Relaxed point defects in Cu2CdSiSeS3 (Cm)

Each is one defect in a periodic cell, named by the atoms that it adds and removes. Nearby atoms may have rearranged, and its site needn't be the most stable one. Unless it was free, the lattice is the bulk crystal's, which may come from another functional.

Cd in place of one Se atom (Cd7Cu12S18Se5Si6, charge -3, atomic moments summing to 0.6 μB), loosely relaxed in r2SCAN:
48
Lattice="3.8481 -7.8053 -5.2043 3.9741 -7.8053 5.202 -7.8222 -7.8053 0.0024" pbc="T T T"
S 1.723 -9.644 -4.203
S -2.155 -13.353 -4.041
Si -2.072 -11.652 -2.76
Cd 1.961 -11.699 -2.756
Si 1.791 -7.995 -2.782
Si 5.621 -11.424 -2.668
Cd -2.105 -15.335 -2.198
Cd 2.145 -5.199 -1.827
Se 3.934 -15.566 -1.623
Se -0.274 -11.745 -1.359
S -0.021 -7.873 -1.415
Se -0.271 -3.877 -1.417
S 0.34 -15.608 -1.305
S 3.991 -11.5 -1.256
S -3.649 -11.445 -1.327
Se -0.407 -19.412 -1.239
Se -4.215 -7.713 -1.213
Cd 3.458 -7.806 -0.93
Cu 3.832 -17.575 -0.283
Cu 3.842 -13.568 -0.201
Cu -0.051 -5.958 -0.116
Cu -0.152 -21.541 0.005
Cu -0.026 -13.775 -0.003
Cu -3.713 -13.309 0.034
Cu -0.136 -9.678 -0.039
Cu -0.066 -1.835 -0.041
Cu -0.106 -17.383 0.095
Cu -4.025 -9.709 0.137
Cu -3.981 -5.727 0.138
Cu 3.966 -9.966 0.469
S 1.955 -17.806 1.058
S 5.678 -14.052 1.068
S 1.947 -13.552 1.146
S 1.745 -10.262 1.142
S -2.024 -9.511 1.229
S -1.99 -6.106 1.172
S 1.794 -5.26 1.236
S -1.91 -13.845 1.307
S -5.99 -9.716 1.263
S -1.889 -17.41 1.485
Cd 2.604 -7.756 1.672
Cd 1.853 -15.714 2.47
Si 1.853 -11.864 2.477
Si -1.887 -7.795 2.521
Si -2.015 -15.617 2.575
Cd -2.008 -11.664 2.627
S -3.744 -15.548 3.839
S 0.206 -11.802 3.867

Cd in place of one Si atom (Cd7Cu12S18Se6Si5, charge -2), loosely relaxed in r2SCAN:
48
Lattice="3.8481 -7.8053 -5.2043 3.9741 -7.8053 5.202 -7.8222 -7.8053 0.0024" pbc="T T T"
S -2.022 -13.463 -4.037
S 1.918 -9.527 -3.931
Cd 2.012 -11.816 -2.771
Si -2.019 -11.769 -2.724
Si 1.883 -7.803 -2.688
Cd -1.891 -15.645 -2.63
S -3.713 -11.792 -1.396
Se -0.214 -11.793 -1.356
S 0.199 -7.776 -1.362
Se -0.264 -3.814 -1.358
Se -0.263 -19.519 -1.288
S 4.113 -11.683 -1.324
Se -4.168 -7.823 -1.32
Se 3.659 -7.799 -1.282
S -0.006 -15.623 -1.07
Se 3.857 -15.577 -1.09
Cu -3.996 -9.935 -0.092
Cu -0.001 -9.694 -0.122
Cu 0.039 -5.894 -0.093
Cu -3.976 -5.708 -0.104
Cu 0.017 -21.568 0
Cu -3.948 -13.572 0.024
Cu 3.882 -9.852 0.001
Cu -0.031 -1.839 0.032
Cu 3.962 -17.662 0.059
Cu -0.073 -17.525 0.112
Cu -0.052 -13.736 0.118
Cu 3.928 -13.503 0.068
S -1.996 -9.735 0.91
S -1.979 -5.897 0.896
S 1.897 -9.972 1.124
S 1.934 -17.869 1.163
S -2.054 -17.332 1.25
S -2.052 -13.912 1.246
S 5.899 -13.905 1.207
S 1.932 -13.37 1.201
S -5.9 -10.013 1.172
S 1.917 -5.598 1.189
Cd -1.915 -11.654 2.421
Cd -1.88 -19.537 2.499
Si -2.01 -15.619 2.527
Cd 2.034 -15.64 2.451
Si 1.893 -11.651 2.474
Cd -1.99 -7.815 2.483
Si 1.923 -3.903 2.506
Cd 1.998 -7.821 2.553
S 0.218 -11.63 3.81
S -3.654 -15.61 3.9

Cd in place of one Si atom (Cd7Cu12S18Se6Si5, charge -1, atomic moments summing to 0.9 μB), loosely relaxed in r2SCAN:
48
Lattice="3.8481 -7.8053 -5.2043 3.9741 -7.8053 5.202 -7.8222 -7.8053 0.0024" pbc="T T T"
S -2.012 -13.459 -4.024
S 1.93 -9.526 -3.941
Cd 2.008 -11.809 -2.78
Si -2.026 -11.761 -2.721
Si 1.885 -7.803 -2.692
Cd -1.897 -15.65 -2.637
S -3.717 -11.792 -1.389
S 0.201 -7.785 -1.365
Se -0.266 -3.819 -1.352
Se -0.261 -19.513 -1.285
Se -0.214 -11.805 -1.346
S 4.107 -11.688 -1.332
Se -4.17 -7.814 -1.314
Se 3.66 -7.802 -1.285
S -0.009 -15.632 -1.071
Se 3.856 -15.581 -1.062
Cu -3.966 -9.936 -0.101
Cu -0.009 -9.719 -0.135
Cu 0.026 -5.893 -0.1
Cu -3.973 -5.69 -0.113
Cu 0.035 -21.563 -0.004
Cu -3.95 -13.581 0.022
Cu 3.874 -9.854 -0.013
Cu -0.013 -1.836 0.028
Cu 3.965 -17.674 0.07
Cu -0.096 -17.526 0.119
Cu -0.054 -13.751 0.114
Cu 3.941 -13.494 0.075
S -1.984 -9.719 0.915
S -1.983 -5.903 0.895
S 1.898 -9.969 1.129
S 1.927 -17.86 1.167
S -2.052 -13.915 1.237
S 5.911 -13.905 1.203
S 1.934 -13.376 1.2
S -5.882 -10.014 1.167
S 1.914 -5.601 1.188
S -2.07 -17.33 1.251
Cd -1.931 -11.657 2.413
Cd -1.885 -19.536 2.497
Si -2.013 -15.616 2.532
Cd 2.025 -15.637 2.465
Si 1.894 -11.651 2.473
Cd -1.983 -7.807 2.499
Si 1.926 -3.902 2.503
Cd 1.999 -7.816 2.557
S 0.209 -11.62 3.799
S -3.656 -15.604 3.902

Si in place of one S atom (Cd6Cu12S17Se6Si7, charge -2), relaxed in r2SCAN:
48
Lattice="3.8481 -7.8053 -5.2043 3.9741 -7.8053 5.202 -7.8222 -7.8053 0.0024" pbc="T T T"
Si -2.063 -13.407 -4.275
S 1.86 -9.523 -3.986
Cd -1.935 -15.375 -2.801
Si -2.067 -11.79 -2.756
Cd -5.731 -11.772 -2.702
Cd 1.856 -11.77 -2.696
Si 1.843 -7.823 -2.663
S 4.052 -11.711 -1.374
Se -0.347 -19.558 -1.301
S 0.231 -15.631 -1.289
Se 3.702 -15.616 -1.312
S -3.696 -11.62 -1.253
Se -4.16 -7.81 -1.332
S 0.153 -7.81 -1.323
Se 3.617 -7.796 -1.26
Se -0.203 -3.891 -1.338
Se -0.292 -11.668 -1.239
Cu -0.09 -21.638 0.011
Cu 3.891 -17.671 0.022
Cu -0.002 -17.524 -0.006
Cu -0.024 -13.752 -0.022
Cu 3.863 -13.564 -0.02
Cu -3.903 -13.518 -0.015
Cu 3.956 -9.87 -0.04
Cu -0.059 -9.645 0.048
Cu 0.037 -5.954 -0.014
Cu -3.856 -5.735 0.033
Cu -0.044 -1.845 -0.005
Cu -3.95 -9.807 0.086
S 1.959 -10.009 1.111
S 1.935 -17.763 1.186
S -1.965 -17.343 1.183
S 5.772 -13.951 1.181
S -1.983 -13.92 1.193
S 1.92 -13.379 1.174
S -5.953 -9.94 1.206
S -1.918 -6.151 1.168
S 1.946 -5.562 1.164
S -1.994 -9.554 1.276
Cd 2.015 -15.608 2.439
Cd 2.016 -7.8 2.392
Si -1.994 -15.64 2.495
Si 1.966 -11.67 2.467
Si -1.984 -7.823 2.54
Si 1.878 -3.847 2.463
Cd -1.887 -11.798 2.667
S -3.709 -15.646 3.797
S 0.349 -11.691 3.865

Si in place of one Se atom (Cd6Cu12S18Se5Si7, charge -2), loosely relaxed in r2SCAN:
48
Lattice="3.8481 -7.8053 -5.2043 3.9741 -7.8053 5.202 -7.8222 -7.8053 0.0024" pbc="T T T"
S -2.053 -13.387 -4.033
S 1.834 -9.49 -4.043
Cd -5.822 -11.833 -2.686
Si -2.049 -11.699 -2.743
Cd 1.999 -11.645 -2.729
Si 1.995 -7.817 -2.596
Cd -2.223 -15.635 -2.522
S 0.187 -15.605 -1.377
Se 3.728 -15.621 -1.393
S 0.15 -7.803 -1.351
Se -0.288 -19.5 -1.307
Se -0.25 -11.7 -1.336
S 4.099 -11.714 -1.304
S -3.675 -11.646 -1.333
Se -4.167 -7.779 -1.289
Se -0.271 -3.903 -1.313
Si 3.62 -7.795 -1.073
Cu -3.948 -13.591 -0.107
Cu 3.922 -9.786 -0.064
Cu -0.035 -21.57 0.016
Cu 3.896 -17.641 -0.034
Cu -0.055 -17.44 -0.011
Cu -0.032 -13.773 -0.031
Cu 3.889 -13.612 -0.021
Cu -3.887 -9.823 0.02
Cu -0.025 -9.645 -0.009
Cu -0.002 -5.971 -0.004
Cu -3.933 -5.753 0.04
Cu -0.039 -1.843 0.021
S 1.92 -17.801 1.128
S 5.806 -13.946 1.148
S 1.921 -10.101 1.141
S -5.881 -10.001 1.135
S -1.982 -13.898 1.188
S 1.914 -13.444 1.163
S -1.966 -9.51 1.211
S -1.978 -6.091 1.187
S 1.934 -5.537 1.173
S -1.962 -17.357 1.26
Cd 2.12 -7.829 2.285
Si -1.984 -15.614 2.5
Cd 2.032 -15.641 2.497
Si 1.901 -11.751 2.494
Cd -1.897 -11.73 2.525
Si -1.983 -7.795 2.51
Si 1.881 -3.861 2.486
S -3.667 -15.601 3.848
S 0.254 -11.723 3.884

Si in place of one Se atom (Cd6Cu12S18Se5Si7, charge -1, atomic moments summing to 0.6 μB), relaxed in r2SCAN:
48
Lattice="3.8481 -7.8053 -5.2043 3.9741 -7.8053 5.202 -7.8222 -7.8053 0.0024" pbc="T T T"
S -2.045 -13.419 -4.034
S 1.845 -9.487 -4.032
Cd 1.958 -11.682 -2.751
Si -2.048 -11.734 -2.738
Cd -2.161 -15.65 -2.561
Si 1.936 -7.798 -2.642
S 0.19 -15.61 -1.377
Se 3.693 -15.592 -1.354
S 0.14 -7.797 -1.369
Se -0.287 -19.506 -1.305
S -3.692 -11.747 -1.323
Se -0.262 -11.709 -1.322
S 4.085 -11.624 -1.344
Se -4.159 -7.809 -1.279
Se -0.271 -3.89 -1.312
Si 3.645 -7.793 -1.137
Cu 3.884 -13.529 -0.055
Cu -0.031 -21.567 0.014
Cu 3.897 -17.64 -0.023
Cu -0.031 -17.445 -0.019
Cu -0.004 -13.78 -0.033
Cu -3.928 -13.627 0.024
Cu -3.885 -9.887 -0.01
Cu 3.933 -9.768 0.027
Cu -0.028 -9.639 -0.027
Cu -0.011 -5.967 -0.027
Cu -3.937 -5.753 0.02
Cu -0.034 -1.841 0.022
S 1.918 -17.829 1.144
S 5.803 -13.922 1.144
S -5.868 -10 1.125
S -1.943 -17.339 1.243
S -1.947 -13.914 1.197
S 1.929 -13.424 1.162
S 1.904 -10.061 1.153
S -1.963 -9.511 1.195
S -1.98 -6.1 1.165
S 1.901 -5.564 1.194
Cd 2.082 -7.828 2.382
Cd -1.87 -19.602 2.511
Si -1.973 -15.618 2.52
Cd 2.018 -15.641 2.467
Cd -1.897 -11.715 2.518
Si 1.906 -11.738 2.492
Si -1.989 -7.797 2.497
Si 1.899 -3.85 2.477
S -3.653 -15.601 3.86
S 0.254 -11.712 3.875

Si in place of one Cu atom (Cd6Cu11S18Se6Si7, charge +3), loosely relaxed in r2SCAN:
48
Lattice="3.8481 -7.8053 -5.2043 3.9741 -7.8053 5.202 -7.8222 -7.8053 0.0024" pbc="T T T"
S -2.135 -13.462 -4.083
S 1.855 -9.511 -4.027
Cd -1.933 -15.767 -2.667
Cd 1.936 -11.755 -2.73
Si -2.115 -11.637 -2.68
Si 1.914 -7.881 -2.676
S 0.224 -7.757 -1.376
Se -0.233 -19.561 -1.278
S 0.172 -15.625 -1.324
Se 3.608 -15.6 -1.254
S -3.757 -11.729 -1.33
Se -0.301 -11.744 -1.339
S 4.08 -11.676 -1.335
Se -4.152 -7.839 -1.291
Se 3.686 -7.774 -1.294
Se -0.247 -3.878 -1.281
Cu -0.026 -9.654 -0.053
Si -0.012 -21.511 -0.049
Cu 3.892 -17.667 -0.001
Cu 0.036 -13.768 0.009
Cu -3.953 -13.556 0.029
Cu 3.926 -13.519 -0.033
Cu -3.903 -9.899 0.008
Cu 3.877 -9.834 -0.015
Cu -0.035 -5.956 0.012
Cu -3.957 -5.806 -0.036
Cu -0.05 -17.444 0.061
Cu -0.034 -1.844 0.053
S 1.908 -17.824 1.145
S 5.94 -13.864 1.089
S 1.909 -10.033 1.134
S -2.046 -17.227 1.192
S -1.979 -13.845 1.153
S 1.979 -13.404 1.185
S -5.862 -10.089 1.169
S -1.979 -9.495 1.167
S -2.024 -6.123 1.159
S 1.915 -5.677 1.203
Cd -1.721 -11.664 2.427
Cd -1.911 -19.375 2.549
Cd 2.049 -15.615 2.469
Si -1.892 -15.516 2.462
Si 1.939 -11.709 2.502
Cd 1.883 -7.9 2.462
Si -2.006 -7.809 2.504
Si 1.826 -3.982 2.469
S 0.296 -11.708 3.907
S -3.677 -15.521 3.958

Si in place of one Cu atom (Cd6Cu11S18Se6Si7, charge +2, atomic moments summing to 0.7 μB), relaxed in r2SCAN:
48
Lattice="3.8481 -7.8053 -5.2043 3.9741 -7.8053 5.202 -7.8222 -7.8053 0.0024" pbc="T T T"
S -1.913 -13.397 -3.999
S 1.861 -9.496 -4.022
Cd -1.935 -15.694 -2.676
Cd 1.939 -11.736 -2.728
Si -2.031 -11.649 -2.672
Si 1.841 -7.837 -2.685
Se -0.236 -19.563 -1.278
S 0.185 -15.617 -1.321
Se 3.624 -15.614 -1.281
S -3.717 -11.713 -1.346
Se -0.253 -11.697 -1.279
S 4.087 -11.68 -1.342
Se -4.173 -7.816 -1.295
S 0.189 -7.797 -1.33
Se 3.651 -7.763 -1.326
Se -0.258 -3.887 -1.279
Cu 3.805 -13.537 -0.053
Si -0.023 -21.603 0.046
Cu 3.905 -17.661 0.007
Cu -0.021 -17.463 0.026
Cu -0.007 -13.762 -0.001
Cu -3.95 -13.549 -0.003
Cu -3.925 -9.881 -0.006
Cu 3.903 -9.822 -0.037
Cu -0.034 -9.648 0.023
Cu -0.012 -5.958 -0.001
Cu -3.862 -5.758 -0.048
Cu -0.032 -1.831 0.022
S -2 -13.89 1.141
S 1.939 -10.028 1.13
S 1.93 -17.815 1.158
S -1.998 -17.284 1.16
S 5.698 -13.874 1.169
S 1.911 -13.41 1.202
S -5.88 -10.052 1.178
S -2.005 -9.511 1.188
S -1.974 -6.121 1.172
S 1.927 -5.637 1.182
Si -1.923 -15.578 2.443
Cd -1.772 -11.714 2.438
Cd 1.912 -7.867 2.431
Cd -1.9 -19.43 2.55
Cd 2.033 -15.623 2.49
Si 1.937 -11.7 2.494
Si -2.002 -7.815 2.503
Si 1.859 -3.954 2.477
S -3.675 -15.625 3.826
S 0.287 -11.68 3.878

Si in place of one Cd atom (Cd5Cu12S18Se6Si7, charge +2), loosely relaxed in r2SCAN:
48
Lattice="3.8481 -7.8053 -5.2043 3.9741 -7.8053 5.202 -7.8222 -7.8053 0.0024" pbc="T T T"
S 1.897 -9.513 -4.086
S -2.016 -13.697 -3.915
Cd 1.977 -11.737 -2.776
Si 1.918 -7.798 -2.826
Si -1.969 -15.62 -2.706
Si -2.066 -11.757 -2.646
Si 5.802 -11.658 -2.632
S -0.076 -15.607 -1.511
Se -4.129 -7.81 -1.404
Se 3.868 -7.786 -1.415
Se -0.197 -19.498 -1.287
Se 3.492 -15.613 -1.321
S -3.758 -11.708 -1.335
Se -0.234 -11.722 -1.323
S 4.096 -11.68 -1.349
S 0.351 -7.79 -1.345
Se -0.242 -3.881 -1.315
Cu -0.019 -13.801 -0.052
Cu 0.067 -21.592 -0.011
Cu 3.902 -17.663 -0.03
Cu -0.042 -17.419 -0.041
Cu -3.935 -13.557 0.006
Cu 3.87 -13.555 -0.043
Cu -3.973 -9.795 -0.035
Cu 3.902 -9.835 -0.019
Cu -0.019 -9.66 -0.045
Cu 0.017 -5.937 -0.04
Cu -3.978 -5.817 -0.046
Cu 0.046 -1.817 -0.032
S 1.911 -17.952 1.121
S -1.981 -13.913 1.132
S 5.862 -13.908 1.076
S 1.923 -9.989 1.143
S -1.997 -9.531 1.113
S -1.991 -6.107 1.077
S -1.982 -17.313 1.152
S 1.929 -13.433 1.169
S 1.935 -5.48 1.172
S -5.865 -9.718 1.272
Cd -1.905 -19.531 2.437
Si -2.049 -7.811 2.359
Cd 2.143 -15.687 2.456
Si -1.991 -15.612 2.451
Cd -1.839 -11.736 2.452
Si 1.926 -11.707 2.475
Cd 1.944 -7.784 2.49
S -3.668 -15.59 3.803
S 0.264 -11.711 3.862

Si in place of one Cd atom (Cd5Cu12S18Se6Si7, charge +1, atomic moments summing to 0.6 μB), relaxed in r2SCAN:
48
Lattice="3.8481 -7.8053 -5.2043 3.9741 -7.8053 5.202 -7.8222 -7.8053 0.0024" pbc="T T T"
S 1.898 -9.522 -4.076
S -2.028 -13.436 -3.933
Si -1.942 -15.617 -2.967
Si 1.942 -7.81 -2.804
Cd 1.969 -11.736 -2.744
Si -2.08 -11.646 -2.682
Se -3.904 -15.614 -1.489
S -0.091 -15.599 -1.548
Se -0.223 -19.511 -1.282
Se 3.493 -15.599 -1.31
S -3.752 -11.693 -1.33
Se -0.258 -11.669 -1.323
S 4.107 -11.731 -1.35
Se -4.158 -7.792 -1.323
S 0.35 -7.798 -1.348
Se -0.251 -3.91 -1.326
Cu -0.049 -17.392 -0.063
Cu -0.048 -13.789 -0.097
Cu 3.951 -9.835 -0.066
Cu 0.068 -21.573 0.001
Cu 3.905 -17.649 -0.023
Cu -3.914 -13.609 -0.049
Cu 3.865 -13.565 -0.001
Cu -3.97 -9.838 -0.003
Cu -0.002 -9.642 -0.014
Cu 0.015 -5.958 -0.024
Cu -3.974 -5.742 -0.02
Cu 0.055 -1.862 -0.009
S 1.904 -17.79 1.145
S -1.98 -13.921 1.145
S 5.859 -13.919 1.095
S 1.967 -9.996 1.128
S -1.992 -9.519 1.129
S -1.994 -6.105 1.096
S -1.971 -17.307 1.177
S 1.889 -13.423 1.16
S 1.959 -5.638 1.174
S -5.878 -9.986 1.261
Cd -1.892 -19.537 2.447
Si -2.076 -7.807 2.394
Si -1.988 -15.609 2.486
Cd 2.102 -15.605 2.522
Cd -1.874 -11.734 2.462
Si 1.925 -11.704 2.462
Cd 1.959 -7.85 2.536
Si 1.95 -3.964 2.529
S 0.259 -11.678 3.841
S -3.656 -15.608 3.852

Cd in place of one Cu atom (Cd13Cu23S36Se12Si12, charge +1), relaxed in r2SCAN:
96
Lattice="-11.7963 0 -5.1996 -0.1259 7.8053 -10.4063 -0.1259 -7.8053 -10.4063" pbc="T T T"
Cd -10.021 -0.102 -23.441
S -7.863 0.006 -22.139
Se -4.431 -0.009 -22.095
Cu -8.078 -1.851 -20.809
Cu -8.099 1.842 -20.796
S -10.057 -1.669 -19.669
S -6.138 -2.213 -19.639
S -10.065 1.696 -19.643
S -6.166 2.204 -19.622
Cd -9.878 -3.894 -18.441
Si -10.073 0.007 -18.314
Cd -6.102 -0.009 -18.33
Si -2.285 -0.028 -18.277
Cd -9.993 3.891 -18.329
S -7.813 -3.893 -16.968
S -11.749 0.018 -16.974
S -7.849 3.901 -16.958
Se -4.358 -3.904 -16.898
Se -8.292 0.003 -16.887
S -3.957 -0.017 -16.947
Se -0.474 0.016 -16.896
Se -4.412 3.898 -16.854
Cu -7.935 -5.743 -15.654
Cu -8.012 -2.051 -15.613
Cu -0.207 -2.047 -15.631
Cu -4.138 -1.85 -15.603
Cu -11.903 -1.771 -15.577
Cu -4.13 1.827 -15.598
Cu -8.038 2.065 -15.597
Cu -0.218 2.064 -15.59
Cu -8.028 5.736 -15.601
S -2.183 -2.196 -14.467
S -6.031 -6.116 -14.438
S -9.972 -2.22 -14.429
S -6.085 -1.706 -14.422
S -6.093 1.686 -14.434
S -10 2.195 -14.428
S -2.184 2.188 -14.439
S -9.997 5.581 -14.434
S -6.089 6.106 -14.426
S -9.809 -5.637 -14.318
Si -2.212 -3.891 -13.16
Si -9.97 -3.878 -13.067
Cd -6.006 -3.915 -13.131
Cd -9.918 -0.004 -13.121
Si -6.1 -0.004 -13.106
Cd -2.115 -0.007 -13.123
Si -10.013 3.885 -13.105
Cd -6.014 3.889 -13.13
Si -2.197 3.882 -13.115
S -11.666 -3.926 -11.762
S -3.842 -3.898 -11.771
Se -0.346 -3.727 -11.829
S -7.768 0.006 -11.759
S -11.684 3.905 -11.759
S -3.864 3.897 -11.764
Se -8.185 -3.894 -11.663
Se -4.313 -0.001 -11.685
Se -8.22 3.906 -11.694
Se -0.404 3.864 -11.703
Cd -0.129 -5.937 -10.472
Cu -4.128 -5.737 -10.445
Cu -11.848 -2.078 -10.422
Cu -4.028 -2.055 -10.412
Cu -7.91 -1.826 -10.409
Cu -0.145 1.83 -10.392
Cu -7.939 1.857 -10.418
Cu -4.057 2.059 -10.405
Cu -4.052 5.728 -10.406
Cu -0.161 5.873 -10.38
S -9.89 -1.73 -9.268
S -9.924 1.675 -9.257
S -5.987 -2.209 -9.224
S -2.088 -1.694 -9.234
S -2.113 1.691 -9.236
S -6.012 2.199 -9.226
S -2.117 6.113 -9.225
S -2.265 -6.071 -9.125
Si -9.909 -0.038 -7.963
Si -6.049 -3.902 -7.897
Cd -5.947 -0.004 -7.918
Si -2.121 0.002 -7.908
Si -6.015 3.898 -7.91
Cd -2.036 3.889 -7.931
Cd -2.075 -3.813 -7.826
S -11.649 -0.196 -6.691
S -3.789 -0.016 -6.561
Se -8.165 -0.008 -6.49
Se -0.33 -0.016 -6.495
Cu -4.001 -1.836 -5.189
Cu -3.95 1.835 -5.235
Cu -0.065 2.046 -5.238
S -2.033 -2.252 -4.068
S -2.016 2.206 -4.048
Cd -2.07 -0.036 -2.826
Si -5.964 -0.003 -2.703

One Cu vacancy (Cd12Cu23S36Se12Si12, charge -1), relaxed in r2SCAN:
95
Lattice="-11.7963 0 -5.1996 -0.1259 7.8053 -10.4063 -0.1259 -7.8053 -10.4063" pbc="T T T"
Cd -10.082 0.085 -23.591
S -7.918 -0.006 -22.186
Se -4.428 0.012 -22.107
Cu -8.101 -1.832 -20.802
Cu -8.096 1.83 -20.813
S -6.14 -2.205 -19.644
S -10.054 -1.728 -19.604
S -10.061 1.683 -19.632
S -6.153 2.205 -19.63
Cd -10.074 -3.944 -18.256
Si -10.072 -0.015 -18.306
Cd -6.063 -0.001 -18.323
Si -2.272 0.022 -18.327
Cd -9.982 3.897 -18.326
S -7.85 -3.904 -16.971
S -7.822 3.907 -16.955
Se -4.377 -3.903 -16.894
S -11.737 -0.015 -16.948
Se -8.279 -0.001 -16.889
S -3.923 -0.007 -16.943
Se -0.473 -0.001 -16.904
Se -4.335 3.912 -16.917
Cu -8.049 -5.736 -15.584
Cu -8.032 -2.07 -15.602
Cu -0.194 -2.049 -15.609
Cu -4.121 -1.845 -15.595
Cu -4.104 1.862 -15.621
Cu -8.029 2.064 -15.599
Cu -0.208 2.063 -15.619
Cu -8.03 5.764 -15.613
S -10.022 -5.539 -14.466
S -6.084 -6.122 -14.446
S -9.993 -2.202 -14.425
S -2.169 -2.205 -14.438
S -6.086 -1.702 -14.423
S -6.074 1.695 -14.434
S -9.989 2.213 -14.42
S -2.165 2.213 -14.427
S -9.996 5.617 -14.428
S -6.079 6.101 -14.433
Si -9.98 -3.922 -13.114
Cd -6.012 -3.924 -13.124
Si -2.16 -3.885 -13.082
Cd -9.923 -0.005 -13.119
Si -6.09 -0.002 -13.106
Cd -2.089 -0.007 -13.129
Si -10.011 3.921 -13.106
Cd -6.012 3.898 -13.117
Si -2.179 3.913 -13.106
S -11.662 -3.895 -11.761
S -3.862 -3.906 -11.758
S -7.761 0.005 -11.755
S -11.679 3.902 -11.751
S -3.852 3.908 -11.754
Se -8.205 -3.895 -11.672
Se -4.297 0 -11.686
Se -8.219 3.905 -11.687
Se -0.392 3.912 -11.681
Se -0.449 -4.029 -11.62
Cu -0.134 -1.921 -10.475
Cu -4.049 -5.742 -10.376
Cu -4.022 -2.068 -10.4
Cu -7.942 -1.837 -10.398
Cu -7.964 1.841 -10.394
Cu -0.134 1.839 -10.406
Cu -4.051 2.066 -10.396
Cu -4.035 5.767 -10.411
Cu -0.137 6.016 -10.439
S -2.089 -6.164 -9.274
S -5.997 -2.205 -9.224
S -9.91 -1.711 -9.238
S -2.08 -1.72 -9.226
S -9.924 1.676 -9.222
S -2.103 1.685 -9.226
S -6.016 2.207 -9.225
S -2.098 6.103 -9.222
Cd -1.992 -3.992 -7.984
Si -6.023 -3.904 -7.9
Si -9.966 -0.027 -7.893
Cd -5.948 -0.001 -7.912
Si -2.115 -0.023 -7.908
Si -6.047 3.908 -7.905
Cd -2.039 3.9 -7.92
S -3.788 0 -6.556
Se -8.148 0.011 -6.498
Se -0.33 0.002 -6.481
S -11.574 0.057 -6.535
Cu -0.073 -2.067 -5.195
Cu -3.983 -1.844 -5.195
Cu -3.977 1.844 -5.199
Cu -0.083 2.065 -5.18
S -2.039 -2.185 -4.007
S -2.048 2.222 -4.013
Si -5.975 -0.005 -2.702
Cd -1.91 0.029 -2.663
